Relaxed structures: Fm-3m TiC(100) on Cmcm FeAl6(100)

12 cells of TiC(100) on 2 of FeAl6(100), with [010] along [001]; the film is strained by +0.2% and −1.5% in the plane and +0.5% along its normal. The learned potential PET-MAD placed the film on the substrate, for up to three pairs of terminations. DFT then relaxed up to 6 Å on each side of the interface, with the rest of the substrate held and the rest of the film rigid, and the same atoms of each slab alone.

The interface (96 Al, 72 C, 16 Fe and 72 Ti atoms), relaxed in r2SCAN+rVV10:
256
Lattice="0 8.6654 0 -12.7802 0 0 0 0 40.32" pbc="T T F"
Al -9.579 0.002 6.985
Al -3.189 0.002 6.985
Al -11.383 2.158 7.045
Al -4.993 2.158 7.045
Al -9.585 4.335 6.991
Al -3.195 4.335 6.991
Al -7.793 6.5 7.053
Al -1.403 6.5 7.053
Al -7.284 0.889 7.986
Al -0.894 0.889 7.986
Al -7.282 3.436 7.984
Al -0.892 3.436 7.984
Al -11.896 5.224 7.986
Al -5.505 5.224 7.986
Al -11.886 7.774 7.98
Al -5.496 7.774 7.98
Fe -9.295 2.166 8.321
Fe -2.905 2.166 8.321
Fe -9.88 6.497 8.322
Fe -3.49 6.497 8.322
Al -9.587 4.331 9.544
Al -3.197 4.331 9.544
Al -9.588 8.664 9.54
Al -3.198 8.664 9.54
Al -11.403 2.166 9.649
Al -5.013 2.166 9.649
Al -7.772 6.497 9.65
Al -1.382 6.497 9.65
Al -8.2 2.163 10.531
Al -1.81 2.163 10.531
Al -10.969 6.496 10.535
Al -4.579 6.496 10.535
Al -6.389 -0.001 10.581
Al 0.001 -0.001 10.581
Al -6.392 4.331 10.583
Al -0.002 4.331 10.583
Al -10.526 0.853 11.92
Al -4.136 0.853 11.92
Fe -12.536 2.166 11.92
Fe -6.146 2.166 11.92
Al -10.526 3.479 11.92
Al -4.136 3.479 11.92
Al -8.644 5.186 11.92
Al -2.254 5.186 11.92
Fe -6.634 6.499 11.92
Fe -0.244 6.499 11.92
Al -8.644 7.812 11.92
Al -2.254 7.812 11.92
Al -6.39 0 13.223
Al 0 0 13.223
Al -6.39 4.333 13.223
Al 0 4.333 13.223
Al -8.252 2.166 13.261
Al -1.862 2.166 13.261
Al -10.918 6.499 13.261
Al -4.528 6.499 13.261
Al -9.585 0 14.302
Al -3.195 0 14.302
Al -11.447 2.166 14.264
Al -5.057 2.166 14.264
Al -9.585 4.333 14.302
Al -3.195 4.333 14.302
Al -7.723 6.499 14.264
Al -1.333 6.499 14.264
Al -0.928 0.817 15.607
Al -7.314 0.909 15.585
Fe -9.329 2.168 15.568
Fe -2.941 2.153 15.577
Al -0.94 3.439 15.6
Al -7.335 3.538 15.627
Al -11.853 5.151 15.607
Al -5.466 5.24 15.585
Fe -9.84 6.485 15.577
Fe -3.451 6.5 15.567
Al -11.839 7.774 15.6
Al -5.447 7.869 15.626
Al -9.63 4.307 16.886
Al -3.153 8.641 16.886
Al -11.402 2.008 16.971
Al -5.034 2.21 16.966
Al -3.246 4.311 17.033
Al -1.379 6.343 16.971
Al -7.747 6.541 16.966
Al -9.533 8.644 17.032
Al -1.83 2.065 17.919
Al -8.213 2.281 17.905
Al -10.951 6.398 17.92
Al -4.567 6.613 17.905
Al -6.535 0.148 18.017
Al -0.027 4.131 18.004
Al -6.245 4.481 18.018
Al -12.753 8.463 18.005
Al -4.164 0.949 19.225
Fe -12.505 1.817 19.177
Fe -6.124 2.443 19.18
Al -10.534 3.283 19.248
Al -8.618 5.281 19.225
Fe -0.277 6.15 19.176
Fe -6.657 6.775 19.18
Al -2.248 7.617 19.248
Al -10.526 0.955 20.469
Al -1.828 1.414 20.503
Al -8.213 2.82 20.512
Al -4.144 3.284 20.464
Al -2.256 5.288 20.469
Al -10.954 5.747 20.503
Al -4.569 7.153 20.512
Al -8.638 7.616 20.463
Al -6.518 0.625 20.571
Al -0.142 3.627 20.561
Al -6.264 4.958 20.572
Al -12.641 7.959 20.561
C -6.388 0.956 22.543
C -10.642 1.082 22.524
C -2.12 1.077 22.491
C -8.509 3.165 22.495
C -4.252 3.159 22.521
C 0.001 3.286 22.536
C -6.394 5.289 22.543
C -10.663 5.409 22.491
C -2.141 5.415 22.524
C -8.53 7.492 22.521
C -4.273 7.498 22.495
C -0.004 7.618 22.536
Ti -4.256 1.005 22.608
Ti -12.759 1.112 22.644
Ti -6.369 3.129 22.648
Ti -10.647 3.236 22.606
Ti -8.527 5.338 22.608
Ti -0.023 5.445 22.644
Ti -6.414 7.462 22.648
Ti -2.136 7.569 22.606
Ti -8.533 1.003 22.663
Ti -2.143 3.237 22.66
Ti -4.25 5.335 22.663
Ti -10.64 7.57 22.66
C -8.522 1.024 24.713
C -4.258 1.02 24.68
Ti -2.128 1.05 24.742
C 0.001 1.068 24.705
C -10.649 3.221 24.678
Ti -8.519 3.19 24.743
C -6.389 3.172 24.707
C -2.132 3.216 24.712
Ti 0.001 3.238 24.749
Ti -10.654 5.383 24.742
C -8.524 5.352 24.68
C -4.261 5.356 24.713
C -0.003 5.4 24.705
C -10.651 7.549 24.712
C -6.393 7.505 24.707
Ti -4.264 7.523 24.743
C -2.134 7.553 24.678
Ti -0.004 7.571 24.749
Ti -6.389 1.002 24.751
Ti -10.65 1.054 24.751
Ti -4.259 3.186 24.752
Ti -6.393 5.335 24.751
Ti -2.132 5.387 24.751
Ti -8.523 7.519 24.752
C -10.65 1.046 26.88
Ti -8.522 1.033 26.893
C -6.39 1.024 26.88
Ti -4.261 1.031 26.89
C -2.131 1.041 26.874
Ti -0.001 1.047 26.891
Ti -10.651 3.209 26.89
C -8.521 3.199 26.874
Ti -6.391 3.192 26.892
C -4.26 3.194 26.88
Ti -2.131 3.207 26.893
C 0 3.216 26.879
C -10.652 5.374 26.874
Ti -8.522 5.363 26.89
C -6.393 5.357 26.88
Ti -4.261 5.366 26.893
C -2.132 5.379 26.88
Ti -0.002 5.38 26.891
Ti -10.651 7.54 26.893
C -8.523 7.527 26.88
Ti -6.392 7.525 26.892
C -4.261 7.531 26.874
Ti -2.131 7.542 26.89
C -0.002 7.548 26.879
Ti -10.652 1.037 29.046
Ti -6.391 1.037 29.046
Ti -2.131 1.037 29.046
Ti -8.521 3.204 29.046
Ti -4.261 3.204 29.046
Ti -0.001 3.204 29.046
Ti -10.652 5.37 29.046
Ti -6.391 5.37 29.046
Ti -2.131 5.37 29.046
Ti -8.521 7.536 29.046
Ti -4.261 7.536 29.046
Ti -0.001 7.536 29.046
C -8.521 1.036 29.054
C -4.261 1.036 29.054
C -0.001 1.036 29.054
C -10.651 3.202 29.054
C -6.391 3.202 29.054
C -2.131 3.202 29.054
C -8.521 5.369 29.054
C -4.261 5.369 29.054
C -0.001 5.369 29.054
C -10.651 7.535 29.054
C -6.391 7.535 29.054
C -2.131 7.535 29.054
C -10.652 1.036 31.215
Ti -8.522 1.037 31.197
C -6.392 1.036 31.215
Ti -4.262 1.037 31.197
C -2.132 1.036 31.215
Ti -0.002 1.037 31.197
Ti -10.652 3.204 31.197
C -8.522 3.202 31.215
Ti -6.392 3.204 31.197
C -4.262 3.202 31.215
Ti -2.132 3.204 31.197
C -0.002 3.202 31.215
C -10.652 5.369 31.215
Ti -8.522 5.37 31.197
C -6.392 5.369 31.215
Ti -4.262 5.37 31.197
C -2.132 5.369 31.215
Ti -0.002 5.37 31.197
Ti -10.652 7.536 31.197
C -8.522 7.535 31.215
Ti -6.392 7.536 31.197
C -4.262 7.535 31.215
Ti -2.132 7.536 31.197
C -0.002 7.535 31.215
Ti -10.651 1.036 33.294
Ti -6.391 1.036 33.294
Ti -2.131 1.036 33.294
Ti -8.521 3.202 33.294
Ti -4.261 3.202 33.294
Ti -0.001 3.202 33.294
Ti -10.651 5.369 33.294
Ti -6.391 5.369 33.294
Ti -2.131 5.369 33.294
Ti -8.521 7.535 33.294
Ti -4.261 7.535 33.294
Ti -0.001 7.535 33.294
C -8.521 1.037 33.397
C -4.261 1.037 33.397
C -0.001 1.037 33.397
C -10.651 3.203 33.397
C -6.391 3.203 33.397
C -2.131 3.203 33.397
C -8.521 5.369 33.397
C -4.261 5.369 33.397
C -0.001 5.369 33.397
C -10.651 7.536 33.397
C -6.391 7.536 33.397
C -2.131 7.536 33.397

The strained slab of Fm-3m TiC(100) alone (72 C and 72 Ti atoms), relaxed in r2SCAN+rVV10:
144
Lattice="0 8.6654 0 -12.7802 0 0 0 0 24" pbc="T T F"
C -10.652 1.03 6.559
C -6.392 1.03 6.559
C -2.132 1.03 6.559
C -8.522 3.196 6.559
C -4.262 3.196 6.559
C -0.002 3.196 6.559
C -10.652 5.363 6.559
C -6.392 5.363 6.559
C -2.132 5.363 6.56
C -8.522 7.529 6.559
C -4.262 7.529 6.559
C -0.002 7.529 6.559
Ti -8.521 1.03 6.663
Ti -4.261 1.03 6.663
Ti -0.001 1.03 6.663
Ti -10.652 3.196 6.663
Ti -6.391 3.196 6.663
Ti -2.131 3.196 6.663
Ti -8.521 5.363 6.663
Ti -4.261 5.363 6.663
Ti -0.001 5.363 6.663
Ti -10.652 7.529 6.663
Ti -6.391 7.529 6.663
Ti -2.131 7.529 6.663
C -8.521 1.03 8.74
C -4.261 1.03 8.74
C -0.001 1.03 8.74
C -10.652 3.196 8.74
C -6.391 3.196 8.74
C -2.131 3.196 8.74
C -8.521 5.362 8.74
C -4.261 5.362 8.74
C -0.001 5.363 8.74
C -10.652 7.529 8.74
C -6.391 7.529 8.74
C -2.131 7.529 8.74
Ti -10.652 1.03 8.776
Ti -6.391 1.03 8.776
Ti -2.131 1.03 8.776
Ti -8.522 3.196 8.776
Ti -4.261 3.196 8.776
Ti -0.001 3.196 8.776
Ti -10.652 5.363 8.776
Ti -6.391 5.363 8.776
Ti -2.131 5.363 8.776
Ti -8.522 7.529 8.776
Ti -4.261 7.529 8.776
Ti -0.001 7.529 8.776
C -10.652 1.03 10.907
Ti -8.521 1.03 10.925
C -6.391 1.03 10.907
Ti -4.261 1.03 10.925
C -2.131 1.03 10.907
Ti -0.001 1.03 10.925
Ti -10.652 3.196 10.925
C -8.522 3.196 10.907
Ti -6.392 3.196 10.925
C -4.261 3.196 10.907
Ti -2.131 3.196 10.925
C -0.001 3.196 10.907
C -10.652 5.362 10.907
Ti -8.522 5.363 10.925
C -6.391 5.362 10.907
Ti -4.261 5.363 10.925
C -2.131 5.362 10.907
Ti -0.001 5.363 10.925
Ti -10.652 7.529 10.925
C -8.521 7.529 10.907
Ti -6.391 7.529 10.925
C -4.261 7.529 10.907
Ti -2.131 7.529 10.925
C -0.001 7.529 10.907
Ti -10.652 1.03 13.082
C -8.521 1.029 13.09
Ti -6.391 1.03 13.082
C -4.261 1.029 13.09
Ti -2.131 1.03 13.082
C -0.001 1.029 13.09
C -10.651 3.195 13.09
Ti -8.521 3.197 13.082
C -6.391 3.195 13.09
Ti -4.261 3.197 13.082
C -2.131 3.195 13.09
Ti -0.001 3.197 13.082
Ti -10.652 5.363 13.082
C -8.521 5.362 13.09
Ti -6.391 5.363 13.082
C -4.261 5.362 13.09
Ti -2.131 5.363 13.082
C -0.001 5.362 13.09
C -10.651 7.528 13.09
Ti -8.521 7.529 13.082
C -6.391 7.528 13.09
Ti -4.261 7.529 13.082
C -2.131 7.528 13.09
Ti -0.001 7.529 13.082
Ti -8.522 1.03 15.233
Ti -4.262 1.03 15.233
Ti -0.002 1.03 15.233
Ti -10.652 3.197 15.233
Ti -6.392 3.197 15.233
Ti -2.132 3.197 15.233
Ti -8.522 5.363 15.233
Ti -4.262 5.363 15.233
Ti -0.002 5.363 15.233
Ti -10.652 7.529 15.233
Ti -6.392 7.529 15.233
Ti -2.132 7.529 15.233
C -10.652 1.029 15.25
C -6.392 1.029 15.25
C -2.132 1.029 15.25
C -8.522 3.195 15.25
C -4.262 3.195 15.25
C -0.002 3.195 15.25
C -10.652 5.362 15.25
C -6.392 5.362 15.25
C -2.132 5.362 15.25
C -8.522 7.528 15.25
C -4.262 7.528 15.25
C -0.002 7.528 15.25
Ti -10.651 1.029 17.329
Ti -6.391 1.029 17.329
Ti -2.131 1.029 17.329
Ti -8.521 3.195 17.329
Ti -4.261 3.195 17.329
Ti -0.001 3.195 17.329
Ti -10.651 5.362 17.329
Ti -6.391 5.362 17.329
Ti -2.131 5.362 17.329
Ti -8.521 7.528 17.329
Ti -4.261 7.528 17.329
Ti -0.001 7.528 17.329
C -8.521 1.03 17.432
C -4.261 1.03 17.432
C -0.001 1.03 17.432
C -10.651 3.196 17.432
C -6.391 3.196 17.432
C -2.131 3.196 17.432
C -8.521 5.362 17.432
C -4.261 5.362 17.432
C -0.001 5.362 17.432
C -10.651 7.529 17.432
C -6.391 7.529 17.432
C -2.131 7.529 17.432
